Relaxed surfaces of Cs2WO4 (C2/m)

Miller indices refer to the conventional cell with roughly a = 13.4 Å, b = 6.6 Å, c = 8.3 Å, beta = 115.7°. A slab's termination, or an adsorbate's site, needn't be the most stable one. Unless it was free, the lattice is the bulk crystal's, which may come from another functional.

A (100) slab (8 Cs, 16 O and 4 W atoms), relaxed in r2SCAN:
28
Lattice="6.5169 0 0 0 8.2553 0 0 0 28.2575" pbc="T T F"
Cs 0 3.364 8.301
O 3.258 2.869 9.096
O 1.808 5.315 9.648
O 4.709 5.315 9.648
Cs 3.258 8.244 9.936
W 3.258 4.369 10.062
O 0 1.429 10.398
O 3.258 4.058 11.822
W 0 0.877 12.09
Cs 0 5.194 12.113
O 1.462 8.146 12.365
O 5.055 8.146 12.365
O 0 2.285 13.186
Cs 3.258 1.929 14.028
Cs 3.258 6.326 14.229
O 0 5.971 15.071
O 1.462 0.11 15.893
O 5.055 0.11 15.893
Cs 0 3.061 16.144
W 0 7.378 16.168
O 3.258 4.197 16.435
O 0 6.827 17.86
W 3.258 3.887 18.196
Cs 3.258 0.011 18.322
O 1.808 2.941 18.609
O 4.709 2.941 18.609
O 3.258 5.386 19.161
Cs 0 4.891 19.956

A (20-1) slab (8 Cs, 16 O and 4 W atoms), relaxed in r2SCAN:
28
Lattice="6.5169 0 0 3.2584 8.0795 0 0 0 27.8871" pbc="T T F"
Cs 6.517 5.976 8.337
O 3.258 6.368 9.267
Cs 6.517 1.342 9.498
O 1.767 3.923 9.536
O 4.749 3.923 9.536
O 3.258 0.281 9.875
W 3.258 4.763 10.043
W 3.258 0.575 11.63
O 3.258 4.94 11.819
O 1.795 1.485 12.086
O 4.722 1.485 12.086
Cs 6.517 4.049 12.198
O 6.517 7.108 12.528
Cs 3.258 7.5 13.458
Cs 3.258 3.232 14.429
O 6.517 3.623 15.359
Cs 6.517 6.682 15.69
O 1.464 1.167 15.801
O 5.053 1.167 15.801
O 3.258 5.791 16.068
W 6.517 2.077 16.257
W 3.258 5.968 17.844
O 6.517 2.371 18.012
Cs 3.258 1.31 18.389
O 4.749 6.809 18.351
O 8.284 6.809 18.351
O 3.258 4.363 18.62
Cs 6.517 4.755 19.55

A (001) slab (8 Cs, 16 O and 4 W atoms), relaxed in r2SCAN:
28
Lattice="6.5169 0 0 -3.2584 6.7617 0 0 0 29.2437" pbc="T T F"
O 3.258 3.765 8.298
O 3.258 6.723 8.414
Cs 0 3.017 8.967
Cs 3.258 0.721 9.131
W 3.258 5.205 9.345
O -1.785 5.131 10.355
O 1.785 5.131 10.355
O 1.457 1.623 11.483
O 5.06 1.623 11.483
W 0 1.521 12.504
Cs 0 6.039 12.707
Cs 3.258 3.677 12.85
O 3.258 6.748 13.412
O 0 2.919 13.613
O 3.258 0.249 15.63
O 3.258 3.183 15.832
Cs 3.258 6.253 16.394
Cs 0 3.891 16.536
W 3.258 1.648 16.74
O 1.801 1.545 17.761
O 4.716 1.545 17.761
O -1.785 4.799 18.889
O 1.785 4.799 18.889
W 3.258 4.725 19.899
Cs 0 2.448 20.113
Cs 3.258 0.151 20.277
O 3.258 3.207 20.83
O 3.258 6.165 20.945

A (40-1) slab (16 Cs, 32 O and 8 W atoms), relaxed in r2SCAN:
56
Lattice="6.5169 0 0 3.2584 14.8706 0 0 0 31.2032" pbc="T T F"
Cs 6.517 5.725 8.289
O 3.258 5.078 8.632
Cs 3.258 2.191 8.695
O 6.517 3.022 9.407
W 3.258 5.895 10.225
O 1.804 6.912 10.339
O 4.712 6.912 10.339
O 1.485 0.832 10.565
O 5.032 0.832 10.565
W 6.517 1.806 10.723
Cs 6.517 13.19 11.518
O 3.258 4.707 11.557
Cs 3.258 9.458 11.85
O 3.258 12.388 12.236
O 6.517 2.63 12.301
Cs 6.517 5.692 12.474
O 6.517 10.489 12.912
Cs 3.258 1.883 12.982
W 3.258 13.322 13.745
O 4.721 14.344 13.815
O 8.313 14.344 13.815
O 5.051 8.213 13.949
O 7.982 8.213 13.949
W 6.517 9.216 14.148
Cs 3.258 5.743 14.884
O 3.258 12.236 15.17
Cs 6.517 2.054 15.331
O 6.517 5.102 15.432
O 6.517 9.962 15.771
Cs 6.517 13.01 15.872
O 3.258 2.828 16.033
Cs 3.258 9.321 16.319
W 6.517 5.848 17.055
O 5.051 6.851 17.255
O 7.982 6.851 17.255
O 1.796 0.72 17.389
O 4.721 0.72 17.389
W 3.258 1.742 17.458
Cs 3.258 13.181 18.221
O 6.517 4.575 18.292
Cs 6.517 9.372 18.729
O 6.517 12.434 18.902
O 3.258 2.676 18.967
Cs 3.258 5.605 19.354
O 3.258 10.356 19.646
Cs 6.517 1.874 19.685
W 6.517 13.258 20.48
O 5.032 14.232 20.638
O 8.001 14.232 20.638
O 1.804 8.152 20.864
O 4.712 8.152 20.864
W 3.258 9.169 20.978
O 6.517 12.042 21.796
Cs 3.258 12.873 22.508
O 3.258 9.986 22.572
Cs 6.517 9.339 22.915
